Relaxed point defects in Ba2CdSe3 (Pnma)

Each is one defect in a periodic cell, named by the atoms that it adds and removes. Nearby atoms may have rearranged, and its site needn't be the most stable one. Unless it was free, the lattice is the bulk crystal's, which may come from another functional.

One Se vacancy (Ba24Cd12Se35, charge +2), loosely relaxed in r2SCAN+rVV10:
71
Lattice="-9.2407 -4.4997 0 -9.2407 8.9994 0 0 -4.4997 -17.9144" pbc="T T T"
Ba -11.461 -5.607 -17.178
Ba -11.453 -1.127 -17.188
Ba -11.446 3.377 -17.175
Se -8.178 -5.628 -16.628
Se -8.172 -1.147 -16.638
Se -8.165 3.363 -16.637
Se -13.731 -3.383 -16.208
Se -4.48 -3.374 -16.217
Se -13.717 1.125 -16.219
Cd -5.772 -5.622 -15.572
Cd -15.006 -1.124 -15.567
Cd -5.782 -1.136 -15.53
Ba -8.554 -3.369 -14.091
Ba -17.787 1.12 -14.099
Ba -8.548 1.115 -14.111
Se -10.989 -5.629 -13.915
Se -11.009 -1.122 -13.908
Se -10.996 3.38 -13.899
Se -6.365 -5.617 -12.984
Se -15.601 -1.13 -12.986
Se -6.375 -1.124 -12.947
Ba -13.17 -3.384 -12.818
Ba -3.933 -3.372 -12.828
Ba -13.182 1.124 -12.832
Cd -10.42 -5.638 -11.348
Cd -10.459 -1.118 -11.345
Cd -10.452 3.372 -11.336
Se -9.156 -3.359 -10.663
Se -9.097 1.117 -10.708
Se -9.109 5.609 -10.653
Se -3.562 -1.122 -10.24
Se -12.834 -1.034 -10.152
Se -12.844 3.257 -10.171
Ba -6.913 -5.539 -9.827
Ba -6.883 3.306 -9.826
Ba -6.824 -1.132 -9.671
Ba -11.386 1.118 -8.267
Ba -11.699 5.601 -8.295
Ba -11.649 -3.367 -8.223
Se -5.689 -3.457 -7.662
Se -5.671 1.194 -7.681
Se -9.298 -5.616 -7.37
Se -9.212 3.39 -7.328
Se -9.312 -1.141 -7.225
Cd -8.062 -3.389 -6.531
Cd -8.017 1.092 -6.531
Cd -8.608 5.667 -6.287
Ba -5.276 -1.137 -5.12
Se -12.257 1.133 -5.107
Ba -5.308 3.257 -5.015
Ba -14.529 3.498 -5.002
Se -11.966 5.636 -4.993
Se -2.846 1.084 -4.949
Se -7.379 5.626 -4.066
Se -7.49 -3.34 -3.965
Se -7.497 1.079 -3.965
Ba -9.967 -1.129 -3.84
Ba -9.936 3.307 -3.786
Ba -0.667 -1.062 -3.726
Cd -12.727 1.113 -2.448
Cd -12.639 5.642 -2.383
Cd -3.441 1.109 -2.344
Se -4.727 -1.142 -1.743
Se -13.955 3.388 -1.739
Se -4.749 3.366 -1.734
Se -10.298 -3.352 -1.264
Se -10.348 1.12 -1.343
Se -10.255 5.615 -1.303
Ba -7.001 -3.373 -0.699
Ba -7.017 1.098 -0.708
Ba -6.993 5.609 -0.694

One Se vacancy (Ba24Cd12Se35, charge -2), loosely relaxed in r2SCAN+rVV10:
71
Lattice="-9.2407 -4.4997 0 -9.2407 8.9994 0 0 -4.4997 -17.9144" pbc="T T T"
Ba -11.473 -5.615 -17.163
Ba -11.455 -1.114 -17.155
Ba -11.461 3.39 -17.151
Se -8.169 -5.647 -16.633
Se -8.183 -1.131 -16.622
Se -8.161 3.373 -16.618
Se -4.524 -3.376 -16.266
Se -13.731 1.126 -16.25
Se -13.75 -3.366 -16.239
Cd -5.772 -5.631 -15.531
Cd -15.005 -1.11 -15.514
Cd -5.784 -1.124 -15.528
Se -11.03 -5.602 -13.966
Ba -8.578 -3.42 -13.978
Ba -17.845 1.133 -13.972
Ba -8.568 1.183 -13.955
Se -11.013 3.387 -13.952
Se -10.974 -1.117 -13.913
Se -6.341 -5.642 -12.97
Se -15.546 -1.076 -12.952
Se -6.362 -1.117 -12.981
Ba -13.097 -3.415 -12.772
Ba -3.859 -3.37 -12.794
Ba -13.073 1.179 -12.761
Cd -10.357 -1.143 -11.299
Cd -10.074 -6.139 -11.167
Cd -9.999 3.919 -11.166
Se -9.102 -3.342 -10.645
Se -9.095 1.046 -10.633
Se -3.584 -1.111 -10.289
Se -12.797 3.39 -10.302
Se -12.802 -1.137 -10.244
Ba -6.877 -5.599 -9.727
Ba -6.853 -1.134 -9.734
Ba -6.897 3.327 -9.732
Ba -11.617 1.165 -8.352
Ba -11.667 5.634 -8.354
Ba -11.619 -3.421 -8.332
Se -14.973 1.12 -7.713
Se -5.713 -3.385 -7.641
Se -5.71 1.127 -7.65
Se -9.385 -5.642 -7.21
Se -9.428 -1.126 -7.175
Se -9.392 3.39 -7.218
Cd -8.118 -3.368 -6.582
Cd -8.111 1.119 -6.591
Cd -8.094 5.619 -6.571
Ba -5.322 3.368 -5.164
Ba -5.334 -1.126 -5.14
Ba -14.572 3.371 -5.149
Se -12.13 1.125 -4.996
Se -2.879 1.112 -4.978
Se -12.123 5.618 -4.982
Se -7.508 -3.386 -3.987
Se -7.509 1.125 -3.99
Se -7.495 5.616 -3.988
Ba -9.957 -1.124 -3.835
Ba -0.713 -1.131 -3.838
Ba -9.955 3.375 -3.842
Cd -12.721 1.123 -2.409
Cd -3.476 1.12 -2.394
Cd -12.716 5.626 -2.394
Se -4.773 3.374 -1.753
Se -4.773 -1.128 -1.742
Se -14.004 3.373 -1.741
Se -10.326 -3.368 -1.297
Se -10.337 1.142 -1.297
Se -10.326 5.63 -1.293
Ba -7.028 -3.391 -0.714
Ba -7.04 1.118 -0.711
Ba -7.028 5.613 -0.701

One Se vacancy (Ba24Cd12Se35, charge +1, atomic moments summing to 0.4 μB), loosely relaxed in r2SCAN+rVV10:
71
Lattice="-9.2407 -4.4997 0 -9.2407 8.9994 0 0 -4.4997 -17.9144" pbc="T T T"
Ba -11.462 -5.609 -17.199
Ba -11.459 -1.121 -17.201
Ba -11.456 3.376 -17.189
Se -8.178 -5.629 -16.616
Se -8.173 -1.139 -16.629
Se -8.169 3.356 -16.625
Se -13.73 -3.379 -16.197
Se -4.486 -3.375 -16.196
Se -13.731 1.123 -16.198
Cd -5.777 -5.623 -15.54
Cd -15.014 -1.129 -15.538
Cd -5.779 -1.13 -15.53
Ba -8.565 -3.371 -14.079
Ba -17.805 1.118 -14.082
Ba -8.557 1.12 -14.096
Se -11.003 -5.625 -13.919
Se -11.012 -1.121 -13.905
Se -11.01 3.375 -13.9
Se -6.381 -5.62 -12.952
Se -15.615 -1.127 -12.952
Se -6.378 -1.124 -12.947
Ba -13.174 -3.381 -12.792
Ba -3.934 -3.374 -12.792
Ba -13.187 1.124 -12.804
Cd -10.423 -5.628 -11.348
Cd -10.446 -1.116 -11.335
Cd -10.458 3.366 -11.33
Se -9.14 -3.364 -10.669
Se -9.096 1.126 -10.698
Se -9.134 5.611 -10.664
Se -12.827 -1.056 -10.164
Se -3.55 -1.14 -10.218
Se -12.838 3.294 -10.159
Ba -6.92 -5.591 -9.724
Ba -6.823 -1.128 -9.671
Ba -6.897 3.363 -9.724
Ba -11.426 1.129 -8.254
Ba -11.631 -3.381 -8.216
Ba -11.624 5.604 -8.208
Se -5.685 -3.426 -7.672
Se -5.676 1.176 -7.678
Se -9.321 -5.651 -7.247
Se -9.322 -1.138 -7.231
Se -9.263 3.404 -7.239
Cd -7.802 5.652 -6.755
Cd -8.068 -3.399 -6.561
Cd -8.043 1.115 -6.556
Ba -5.315 -1.135 -5.113
Se -12.244 1.13 -5.089
Se -2.869 1.091 -4.957
Ba -5.333 3.291 -5.029
Ba -14.581 3.457 -5.025
Se -12.11 5.629 -4.958
Se -7.452 5.61 -4.105
Se -7.515 -3.344 -3.975
Se -7.512 1.089 -3.976
Ba -0.673 -1.136 -3.851
Ba -9.939 3.376 -3.878
Ba -9.976 -1.127 -3.849
Cd -12.726 1.128 -2.449
Cd -3.448 1.094 -2.365
Cd -12.684 5.638 -2.368
Se -4.755 -1.134 -1.71
Se -13.984 3.379 -1.717
Se -4.739 3.365 -1.728
Se -10.306 -3.371 -1.284
Se -10.345 1.138 -1.349
Se -10.28 5.624 -1.315
Ba -7.024 -3.381 -0.71
Ba -7.028 1.106 -0.718
Ba -7.009 5.608 -0.733

One Se vacancy (Ba24Cd12Se35, charge -1, atomic moments summing to 0.5 μB), relaxed in r2SCAN+rVV10:
71
Lattice="-9.2407 -4.4997 0 -9.2407 8.9994 0 0 -4.4997 -17.9144" pbc="T T T"
Ba -11.468 -5.613 -17.154
Ba -11.455 -1.114 -17.163
Ba -11.454 3.389 -17.14
Se -8.163 -5.637 -16.638
Se -8.178 -1.132 -16.618
Se -8.15 3.366 -16.624
Se -13.734 -3.372 -16.207
Se -4.517 -3.373 -16.236
Se -13.724 1.128 -16.215
Cd -5.771 -5.627 -15.529
Cd -14.997 -1.12 -15.508
Cd -5.787 -1.12 -15.525
Ba -17.801 1.128 -14.09
Ba -8.561 -3.407 -14.01
Ba -8.552 1.167 -13.989
Se -10.98 -5.636 -13.91
Se -10.969 -1.122 -13.912
Se -10.969 3.411 -13.895
Se -6.355 -5.66 -12.957
Se -6.362 -1.113 -12.963
Se -15.565 -1.073 -12.941
Ba -13.086 -3.414 -12.764
Ba -3.9 -3.372 -12.811
Ba -13.062 1.168 -12.755
Cd -10.346 -1.139 -11.305
Cd -10.168 -6.163 -11.22
Cd -10.121 3.958 -11.214
Se -9.147 -3.415 -10.686
Se -9.15 1.133 -10.678
Se -3.529 -1.15 -10.288
Se -12.744 3.418 -10.291
Se -12.79 -1.14 -10.248
Ba -6.84 -5.587 -9.721
Ba -6.879 -1.13 -9.734
Ba -6.876 3.334 -9.72
Ba -11.624 -3.418 -8.308
Ba -11.622 1.152 -8.322
Ba -11.715 5.631 -8.246
Se -5.731 -3.37 -7.653
Se -14.966 1.128 -7.722
Se -5.709 1.117 -7.674
Se -9.38 -5.651 -7.25
Se -9.386 3.397 -7.253
Se -9.411 -1.125 -7.218
Cd -8.131 -3.377 -6.579
Cd -8.109 1.127 -6.6
Cd -8.088 5.62 -6.573
Ba -5.317 3.367 -5.154
Ba -5.34 -1.122 -5.119
Ba -14.576 3.371 -5.13
Se -12.131 1.127 -4.994
Se -2.88 1.109 -4.979
Se -12.135 5.619 -4.959
Se -7.518 -3.386 -3.996
Se -7.516 1.131 -4.007
Se -7.498 5.613 -3.995
Ba -9.962 -1.124 -3.842
Ba -0.716 -1.132 -3.837
Ba -9.958 3.376 -3.844
Cd -12.715 1.124 -2.404
Cd -3.471 1.119 -2.391
Cd -12.718 5.627 -2.371
Se -4.77 -1.124 -1.724
Se -14.003 3.37 -1.729
Se -4.762 3.373 -1.744
Se -10.326 -3.369 -1.285
Se -10.331 1.136 -1.294
Se -10.323 5.637 -1.286
Ba -7.023 -3.389 -0.727
Ba -7.033 1.125 -0.723
Ba -7.021 5.607 -0.709

One Ba vacancy (Ba23Cd12Se36, charge -2), relaxed in r2SCAN+rVV10:
71
Lattice="-9.2407 -4.4997 0 -9.2407 8.9994 0 0 -4.4997 -17.9144" pbc="T T T"
Ba -11.459 -5.624 -17.214
Ba -11.44 -1.093 -17.227
Ba -11.445 3.359 -17.211
Se -8.15 -5.635 -16.664
Se -8.216 -1.149 -16.57
Se -8.215 3.383 -16.562
Se -4.485 -3.358 -16.181
Se -13.731 1.105 -16.174
Se -13.573 -3.375 -16.084
Cd -5.772 -5.625 -15.569
Cd -15.037 -1.217 -15.629
Cd -5.802 -1.034 -15.636
Ba -8.536 -3.355 -14.11
Ba -17.764 1.1 -14.105
Ba -8.54 1.123 -14.142
Se -10.962 -5.639 -13.91
Se -10.998 -1.107 -13.893
Se -11.018 3.374 -13.904
Se -6.361 -5.619 -12.962
Se -15.587 -1.138 -12.963
Se -6.347 -1.115 -12.968
Ba -13.152 -3.377 -12.794
Ba -3.929 -3.365 -12.815
Ba -13.175 1.11 -12.81
Cd -10.381 -5.634 -11.341
Cd -10.389 -1.114 -11.339
Cd -10.396 3.372 -11.345
Se -9.109 -3.373 -10.668
Se -9.104 1.129 -10.669
Se -9.099 5.617 -10.666
Se -12.777 -1.134 -10.225
Se -3.535 -1.143 -10.237
Se -12.789 3.368 -10.244
Ba -6.837 -5.615 -9.69
Ba -6.837 -1.113 -9.708
Ba -6.832 3.379 -9.703
Ba -11.64 -3.391 -8.221
Ba -11.65 1.12 -8.213
Ba -11.639 5.608 -8.217
Se -5.704 -3.361 -7.684
Se -14.928 1.131 -7.71
Se -5.7 1.13 -7.675
Se -9.364 -5.63 -7.291
Se -9.377 -1.126 -7.256
Se -9.374 3.371 -7.281
Cd -8.097 -3.385 -6.58
Cd -8.099 1.133 -6.579
Cd -8.069 5.617 -6.549
Ba -5.322 -1.129 -5.106
Ba -14.572 3.361 -5.078
Ba -5.322 3.387 -5.081
Se -12.111 1.132 -4.953
Se -2.856 1.088 -4.977
Se -12.126 5.634 -4.983
Se -7.506 -3.365 -4.012
Se -7.51 1.115 -4.011
Se -7.491 5.605 -4.017
Ba -0.649 -1.18 -3.8
Ba -9.962 -1.126 -3.819
Ba -9.92 3.42 -3.784
Cd -3.477 1.115 -2.379
Cd -12.782 1.131 -2.345
Cd -12.7 5.606 -2.345
Se -4.802 -1.123 -1.734
Se -4.719 3.346 -1.726
Se -14.003 3.381 -1.734
Se -10.304 -3.39 -1.307
Se -10.33 1.126 -1.312
Se -10.316 5.653 -1.303
Ba -7.027 -3.515 -0.719
Ba -7.034 1.242 -0.722

One Ba vacancy (Ba23Cd12Se36, charge -1, atomic moments summing to 0.6 μB), relaxed in r2SCAN+rVV10:
71
Lattice="-9.2407 -4.4997 0 -9.2407 8.9994 0 0 -4.4997 -17.9144" pbc="T T T"
Ba -11.457 -5.629 -17.211
Ba -11.452 -1.103 -17.211
Ba -11.467 3.37 -17.199
Se -8.151 -5.633 -16.666
Se -8.23 -1.132 -16.569
Se -8.228 3.357 -16.572
Se -4.498 -3.355 -16.185
Se -13.743 1.101 -16.181
Se -13.576 -3.377 -16.093
Cd -5.774 -5.625 -15.563
Cd -15.039 -1.224 -15.639
Cd -5.8 -1.032 -15.642
Ba -8.535 -3.374 -14.094
Ba -17.767 1.115 -14.094
Ba -8.544 1.125 -14.107
Se -10.964 -5.638 -13.911
Se -10.981 -1.112 -13.888
Se -11.004 3.379 -13.903
Se -6.357 -5.622 -12.962
Se -15.59 -1.135 -12.984
Se -6.354 -1.116 -12.986
Ba -13.145 -3.38 -12.8
Ba -3.927 -3.366 -12.822
Ba -13.168 1.116 -12.818
Cd -10.384 -5.634 -11.34
Cd -10.385 -1.117 -11.326
Cd -10.395 3.373 -11.338
Se -9.106 -3.375 -10.67
Se -9.099 1.129 -10.669
Se -9.096 5.617 -10.671
Se -12.789 3.363 -10.25
Se -12.785 -1.128 -10.244
Se -3.543 -1.142 -10.249
Ba -6.836 -5.616 -9.687
Ba -6.834 -1.114 -9.7
Ba -6.834 3.378 -9.7
Ba -11.64 -3.389 -8.225
Ba -11.642 1.119 -8.214
Ba -11.637 5.61 -8.228
Se -5.698 -3.363 -7.673
Se -14.927 1.127 -7.691
Se -5.697 1.135 -7.671
Se -9.362 -5.63 -7.289
Se -9.371 -1.128 -7.258
Se -9.369 3.373 -7.279
Cd -8.095 -3.386 -6.575
Cd -8.096 1.131 -6.575
Cd -8.073 5.618 -6.544
Ba -5.328 -1.123 -5.115
Ba -14.574 3.365 -5.086
Ba -5.322 3.38 -5.08
Se -12.116 1.132 -4.953
Se -2.858 1.09 -4.978
Se -12.123 5.636 -4.978
Se -7.501 -3.364 -4.006
Se -7.508 1.112 -4.005
Se -7.497 5.61 -4.005
Ba -0.646 -1.158 -3.811
Ba -9.957 -1.127 -3.823
Ba -9.916 3.4 -3.795
Cd -3.474 1.123 -2.386
Cd -12.721 5.608 -2.372
Cd -12.776 1.124 -2.35
Se -4.782 -1.125 -1.728
Se -4.716 3.349 -1.721
Se -13.983 3.384 -1.724
Se -10.308 -3.395 -1.3
Se -10.331 1.131 -1.306
Se -10.329 5.649 -1.308
Ba -7.027 -3.501 -0.719
Ba -7.022 1.236 -0.723

One interstitial Se atom (Ba24Cd12Se37, charge -2), relaxed in r2SCAN+rVV10:
73
Lattice="-9.2407 -4.4997 0 -9.2407 8.9994 0 0 -4.4997 -17.9144" pbc="T T T"
Ba -11.549 -5.593 -17.286
Ba -11.562 3.32 -17.289
Ba -11.482 -1.099 -17.154
Se -8.21 -5.596 -16.674
Se -8.253 -1.063 -16.647
Se -8.149 3.27 -16.626
Se -4.882 -3.326 -16.462
Se -13.72 -3.365 -16.194
Se -13.78 1.109 -16.174
Cd -5.846 -5.613 -15.569
Se -1.692 -3.405 -15.571
Cd -5.841 -1.07 -15.552
Cd -15.043 -1.153 -15.515
Ba -8.429 -3.33 -14.092
Ba -17.698 1.148 -13.977
Ba -8.49 1.079 -14.031
Se -10.953 -1.132 -13.871
Se -10.841 -5.245 -13.7
Se -10.889 2.99 -13.689
Ba -3.631 -3.373 -13.119
Se -6.245 -5.544 -12.952
Se -15.589 -1.172 -12.913
Se -6.251 -1.138 -12.947
Ba -13.142 -3.353 -12.746
Ba -13.178 1.088 -12.745
Cd -10.333 -1.128 -11.31
Cd -10.325 -5.537 -11.207
Cd -10.345 3.278 -11.203
Se -9.099 5.623 -10.601
Se -9.007 -3.313 -10.514
Se -9.013 1.057 -10.494
Se -12.749 -1.138 -10.206
Se -3.513 -1.136 -10.197
Se -12.773 3.353 -10.186
Ba -6.781 -5.601 -9.728
Ba -6.729 -1.132 -9.709
Ba -6.818 3.384 -9.693
Ba -11.638 5.609 -8.252
Ba -11.622 -3.383 -8.216
Ba -11.627 1.103 -8.214
Se -5.68 -3.383 -7.657
Se -14.935 1.133 -7.679
Se -5.68 1.143 -7.676
Se -9.366 -5.629 -7.248
Se -9.367 -1.138 -7.197
Se -9.368 3.377 -7.247
Cd -8.078 -3.387 -6.585
Cd -8.083 1.12 -6.622
Cd -8.086 5.627 -6.599
Ba -5.337 -1.132 -5.15
Ba -5.336 3.373 -5.155
Ba -14.572 3.378 -5.141
Se -12.134 1.123 -4.986
Se -2.907 1.117 -5
Se -12.125 5.616 -4.997
Se -7.482 -3.388 -4.003
Se -7.504 1.122 -4.043
Se -7.493 5.622 -4.02
Ba -9.95 -1.134 -3.859
Ba -0.706 -1.127 -3.875
Ba -9.944 3.376 -3.882
Cd -12.761 1.137 -2.407
Cd -3.534 1.105 -2.409
Cd -12.739 5.626 -2.413
Se -4.837 -1.147 -1.791
Se -4.816 3.379 -1.811
Se -14.037 3.387 -1.747
Se -10.345 -3.391 -1.455
Se -10.362 1.206 -1.369
Se -10.322 5.573 -1.381
Ba -7.163 1.136 -0.774
Ba -7.114 -3.402 -0.662
Ba -7.035 5.613 -0.735

One interstitial Se atom (Ba24Cd12Se37, charge -1, atomic moments summing to 0.6 μB), loosely relaxed in r2SCAN+rVV10:
73
Lattice="-9.2407 -4.4997 0 -9.2407 8.9994 0 0 -4.4997 -17.9144" pbc="T T T"
Ba -11.48 -5.66 -17.185
Ba -11.472 -1.102 -17.154
Ba -11.513 3.387 -17.223
Se -8.211 -1.093 -16.65
Se -8.174 -5.629 -16.642
Se -4.804 -3.34 -16.556
Se -8.151 3.319 -16.624
Se -13.72 -3.38 -16.216
Se -13.779 1.117 -16.167
Cd -5.77 -5.568 -15.566
Cd -5.783 -1.115 -15.57
Cd -15.015 -1.167 -15.542
Se -1.783 -3.444 -15.04
Ba -8.442 -3.312 -14.112
Ba -8.47 1.058 -14.087
Ba -17.476 1.165 -14.028
Se -10.924 -5.182 -13.864
Se -10.962 -1.121 -13.888
Se -10.969 2.915 -13.871
Se -6.267 -1.132 -12.961
Se -6.248 -5.51 -12.945
Se -15.59 -1.205 -12.927
Ba -3.804 -3.355 -12.777
Ba -13.165 -3.329 -12.75
Ba -13.211 1.059 -12.741
Cd -10.34 -5.556 -11.353
Cd -10.352 3.317 -11.359
Cd -10.357 -1.127 -11.329
Se -9.116 5.627 -10.727
Se -9.04 -3.341 -10.602
Se -9.055 1.096 -10.596
Se -12.761 -1.135 -10.209
Se -3.496 -1.127 -10.23
Se -12.748 3.36 -10.231
Ba -6.813 -5.609 -9.708
Ba -6.779 -1.119 -9.71
Ba -6.84 3.385 -9.686
Ba -11.619 -3.385 -8.22
Ba -11.626 1.114 -8.223
Ba -11.623 5.614 -8.242
Se -5.679 -3.374 -7.679
Se -14.936 1.138 -7.686
Se -5.684 1.137 -7.686
Se -9.36 -5.63 -7.26
Se -9.369 3.381 -7.257
Se -9.367 -1.135 -7.241
Cd -8.075 -3.38 -6.591
Cd -8.087 1.12 -6.623
Cd -8.082 5.625 -6.585
Ba -5.337 -1.129 -5.136
Ba -14.575 3.376 -5.128
Ba -5.337 3.372 -5.14
Se -12.135 1.123 -4.979
Se -2.901 1.115 -4.977
Se -12.127 5.617 -4.986
Se -7.503 -3.382 -4.009
Se -7.527 1.12 -4.047
Se -7.508 5.619 -4.01
Ba -9.965 -1.134 -3.858
Ba -0.714 -1.126 -3.856
Ba -9.964 3.375 -3.853
Cd -12.761 1.118 -2.395
Cd -3.513 1.115 -2.382
Cd -12.729 5.628 -2.396
Se -4.806 -1.143 -1.766
Se -4.805 3.372 -1.778
Se -14.021 3.382 -1.738
Se -10.332 -3.38 -1.366
Se -10.38 1.148 -1.316
Se -10.331 5.614 -1.324
Ba -7.164 1.115 -0.803
Ba -7.059 -3.395 -0.698
Ba -7.031 5.616 -0.738

One interstitial Ba atom (Ba25Cd12Se36, charge +2), relaxed in r2SCAN+rVV10:
73
Lattice="-9.2407 -4.4997 0 -9.2407 8.9994 0 0 -4.4997 -17.9144" pbc="T T T"
Ba -11.823 -5.299 -17.506
Ba -11.796 3.063 -17.494
Ba -11.467 -1.128 -17.167
Se -8.158 -5.625 -16.608
Se -8.166 -1.163 -16.641
Se -8.243 3.355 -16.633
Se -4.421 -3.376 -16.221
Se -13.831 -3.331 -16.159
Se -13.814 1.087 -16.107
Ba -1.068 -3.362 -15.988
Cd -5.775 -5.598 -15.479
Cd -15.121 -1.125 -15.482
Cd -5.8 -1.15 -15.508
Ba -8.526 -3.36 -14.054
Ba -8.524 1.102 -14.061
Se -10.893 -5.642 -13.863
Se -10.962 -1.133 -13.918
Se -10.905 3.417 -13.861
Ba -17.392 1.131 -13.478
Se -6.232 -5.517 -12.883
Se -15.487 -1.215 -12.869
Se -6.332 -1.13 -12.944
Ba -13.098 -3.408 -12.755
Ba -3.883 -3.332 -12.662
Ba -13.042 1.123 -12.725
Cd -10.366 -1.141 -11.321
Cd -10.369 -5.615 -11.229
Cd -10.359 3.383 -11.235
Se -9.07 -3.375 -10.676
Se -9.081 1.121 -10.696
Se -9.091 5.633 -10.481
Se -12.755 -1.145 -10.243
Se -3.532 -1.125 -10.211
Se -12.763 3.378 -10.217
Ba -6.84 -1.112 -9.679
Ba -6.802 -5.58 -9.615
Ba -6.787 3.346 -9.621
Ba -11.623 -3.372 -8.212
Ba -11.618 1.107 -8.238
Ba -11.659 5.616 -8.181
Se -5.7 -3.345 -7.658
Se -14.917 1.14 -7.684
Se -5.67 1.105 -7.671
Se -9.366 -1.124 -7.259
Se -9.346 3.364 -7.283
Se -9.37 -5.62 -7.248
Cd -8.1 -3.371 -6.579
Cd -8.074 1.116 -6.597
Cd -8.079 5.624 -6.61
Ba -5.345 -1.129 -5.177
Ba -14.598 3.375 -5.156
Ba -5.338 3.376 -5.192
Se -12.127 1.131 -5.029
Se -2.877 1.116 -4.976
Se -12.131 5.608 -5.009
Se -7.54 -3.38 -3.99
Se -7.492 1.112 -4.016
Se -7.502 5.627 -4.024
Ba -9.954 -1.111 -3.907
Ba -0.712 -1.142 -3.899
Ba -9.918 3.37 -3.947
Cd -3.554 1.129 -2.46
Cd -12.768 1.194 -2.516
Cd -12.764 5.533 -2.499
Se -4.827 -1.165 -1.825
Se -4.844 3.407 -1.835
Se -14.044 3.362 -1.679
Se -10.354 1.208 -1.392
Se -10.357 5.537 -1.384
Se -10.442 -3.359 -1.249
Ba -7.017 -3.404 -0.791
Ba -7.076 1.115 -0.78
Ba -7.089 5.607 -0.765

One interstitial Ba atom (Ba25Cd12Se36, charge +1, atomic moments summing to 0.4 μB), relaxed in r2SCAN+rVV10:
73
Lattice="-9.2407 -4.4997 0 -9.2407 8.9994 0 0 -4.4997 -17.9144" pbc="T T T"
Ba -11.836 -5.299 -17.514
Ba -11.813 3.06 -17.488
Ba -11.483 -1.13 -17.166
Se -8.172 -5.626 -16.594
Se -8.168 -1.157 -16.621
Se -8.249 3.358 -16.625
Se -4.424 -3.365 -16.21
Se -13.833 -3.329 -16.147
Se -13.816 1.064 -16.101
Ba -1.091 -3.364 -15.992
Cd -5.74 -5.606 -15.509
Cd -15.102 -1.132 -15.489
Cd -5.765 -1.144 -15.512
Ba -8.525 -3.363 -14.042
Ba -8.524 1.103 -14.046
Se -10.889 -5.646 -13.86
Se -10.956 -1.134 -13.916
Se -10.899 3.417 -13.856
Ba -17.406 1.133 -13.48
Se -6.234 -5.516 -12.894
Se -15.493 -1.221 -12.867
Se -6.339 -1.13 -12.939
Ba -13.101 -3.408 -12.783
Ba -13.054 1.12 -12.756
Ba -3.892 -3.332 -12.693
Cd -10.354 -1.14 -11.324
Cd -10.346 -5.615 -11.236
Cd -10.34 3.379 -11.237
Se -9.073 -3.367 -10.66
Se -9.082 1.11 -10.682
Se -9.093 5.631 -10.467
Se -12.757 -1.143 -10.248
Se -3.527 -1.127 -10.222
Se -12.761 3.378 -10.227
Ba -6.838 -1.114 -9.682
Ba -6.804 -5.581 -9.627
Ba -6.793 3.345 -9.628
Ba -11.617 1.108 -8.255
Ba -11.622 -3.372 -8.232
Ba -11.659 5.615 -8.196
Se -5.703 -3.348 -7.652
Se -14.92 1.141 -7.679
Se -5.674 1.104 -7.666
Se -9.344 3.364 -7.277
Se -9.373 -5.618 -7.24
Se -9.366 -1.123 -7.249
Cd -8.105 -3.37 -6.569
Cd -8.08 1.117 -6.585
Cd -8.085 5.627 -6.604
Ba -5.345 -1.127 -5.175
Ba -14.599 3.377 -5.156
Ba -5.342 3.375 -5.194
Se -12.13 1.129 -5.038
Se -2.876 1.12 -4.985
Se -12.13 5.61 -5.013
Se -7.537 -3.379 -3.979
Se -7.486 1.111 -4.006
Se -7.501 5.628 -4.016
Ba -9.952 -1.107 -3.895
Ba -0.714 -1.142 -3.887
Ba -9.918 3.368 -3.941
Cd -3.565 1.133 -2.462
Cd -12.768 1.192 -2.516
Cd -12.767 5.542 -2.496
Se -4.85 3.412 -1.86
Se -4.828 -1.158 -1.847
Se -14.048 3.363 -1.715
Se -10.348 1.216 -1.399
Se -10.353 5.529 -1.39
Se -10.442 -3.361 -1.268
Ba -7.001 -3.398 -0.752
Ba -7.066 1.114 -0.74
Ba -7.082 5.607 -0.732

One interstitial Cd atom (Ba24Cd13Se36, charge +2), relaxed in r2SCAN+rVV10:
73
Lattice="-9.2407 -4.4997 0 -9.2407 8.9994 0 0 -4.4997 -17.9144" pbc="T T T"
Ba -11.19 -5.639 -17.235
Ba -11.421 -1.106 -17.192
Ba -11.409 3.354 -17.152
Cd -5.621 -1.137 -17.119
Se -8.133 -1.149 -16.684
Se -8.142 3.36 -16.566
Se -8.094 -5.639 -16.542
Se -13.623 -3.432 -16.166
Se -4.382 -3.34 -16.159
Se -13.689 1.11 -16.185
Cd -5.7 -5.652 -15.47
Cd -14.982 -1.127 -15.51
Cd -4.383 -1.134 -14.572
Ba -8.424 -3.321 -14.061
Ba -8.441 1.085 -14.07
Ba -17.758 1.088 -14.009
Se -11.031 -5.614 -13.876
Se -10.923 -1.139 -13.908
Se -10.954 3.361 -13.869
Se -6.327 -5.631 -12.919
Se -15.55 -1.129 -12.935
Se -6.27 -1.127 -12.858
Ba -13.107 1.108 -12.765
Ba -3.846 -3.566 -12.453
Ba -13.08 -3.198 -12.463
Cd -10.344 -1.082 -11.299
Cd -10.359 3.295 -11.274
Cd -10.398 -5.623 -11.235
Se -9.096 -3.375 -10.708
Se -9.013 1.107 -10.654
Se -9.129 5.608 -10.676
Se -12.726 -1.062 -10.15
Se -3.524 -1.137 -10.146
Se -12.748 3.27 -10.14
Ba -6.857 -5.638 -9.653
Ba -6.826 3.403 -9.663
Ba -6.823 -1.147 -9.619
Ba -11.623 -3.375 -8.151
Ba -11.639 5.589 -8.153
Ba -11.606 1.101 -8.119
Se -5.686 -3.405 -7.655
Se -14.929 1.135 -7.663
Se -5.674 1.134 -7.686
Se -9.384 -5.624 -7.253
Se -9.363 3.365 -7.252
Se -9.354 -1.158 -7.232
Cd -8.076 1.105 -6.636
Cd -8.092 5.63 -6.622
Cd -8.064 -3.404 -6.549
Ba -5.377 3.362 -5.184
Ba -5.353 -1.138 -5.117
Ba -14.592 3.359 -5.11
Se -12.18 1.083 -4.914
Se -2.942 1.125 -4.911
Se -12.165 5.609 -4.935
Se -7.543 1.112 -4.054
Se -7.505 -3.394 -3.962
Se -7.541 5.604 -4.043
Ba -9.97 -1.157 -3.89
Ba -0.735 -1.129 -3.891
Ba -9.982 3.366 -3.889
Cd -12.792 1.138 -2.365
Cd -12.797 5.617 -2.384
Cd -3.476 1.062 -2.333
Se -4.86 3.341 -1.745
Se -4.788 -1.129 -1.631
Se -14.029 3.356 -1.63
Se -10.299 -3.41 -1.304
Se -10.382 1.128 -1.335
Se -10.396 5.639 -1.322
Ba -7.231 0.94 -0.905
Ba -7.255 5.77 -0.886
Ba -7.015 -3.401 -0.695
